Relaxed crystal structures

KLaAlNbO6 (F-43m), relaxed in r2SCAN:
{"group": "F-43m", "cell": {"a": 7.777}, "sites": [["Nb", "4a", 0, 0, 0], ["Al", "4b", 0.5, 0.5, 0.5], ["K", "4c", 0.25, 0.25, 0.25], ["La", "4d", 0.75, 0.75, 0.75], ["O", "24f", 0.2546, 0, 0]]}

Mg2GaNbO6 (R3), relaxed in r2SCAN:
{"group": "R3", "cell": {"a": 5.11, "c": 13.963}, "sites": [["Mg", "3a", 0, 0, 0.357], ["Mg", "3a", 0, 0, 0.6485], ["Nb", "3a", 0, 0, 0.1487], ["Ga", "3a", 0, 0, 0.8645], ["O", "9b", 0.3082, 0.0139, 0.2514], ["O", "9b", 0.6872, 0.9848, 0.7568]]}

KBaGeNbO6 (F-43m), relaxed in r2SCAN:
{"group": "F-43m", "cell": {"a": 7.877}, "sites": [["Nb", "4a", 0, 0, 0], ["Ge", "4b", 0.5, 0.5, 0.5], ["K", "4c", 0.25, 0.25, 0.25], ["Ba", "4d", 0.75, 0.75, 0.75], ["O", "24f", 0.2545, 0, 0]]}

RbBaSnNbO6 (P4/nmm), relaxed in r2SCAN:
{"group": "P4/nmm", "origin": 2, "cell": {"a": 5.779, "c": 8.191}, "sites": [["Rb", "2a", 0.75, 0.25, 0], ["Ba", "2b", 0.75, 0.25, 0.5], ["Nb", "2c", 0.25, 0.25, 0.2436], ["Sn", "2c", 0.25, 0.25, 0.753], ["O", "2c", 0.25, 0.25, 0.0071], ["O", "2c", 0.25, 0.25, 0.4973], ["O", "8j", 0.4947, 0.4947, 0.2579]]}

RbBaSnNbO6 (P63mc), relaxed in r2SCAN:
{"group": "P6_3mc", "cell": {"a": 5.918, "c": 9.912}, "sites": [["Rb", "2a", 0, 0, 0], ["Ba", "2b", "1/3", "2/3", 0.2525], ["Nb", "2b", "1/3", "2/3", 0.6135], ["Sn", "2b", "1/3", "2/3", 0.8972], ["O", "6c", 0.4975, 0.5025, 0.5081], ["O", "6c", 0.1868, 0.8132, 0.7499]]}
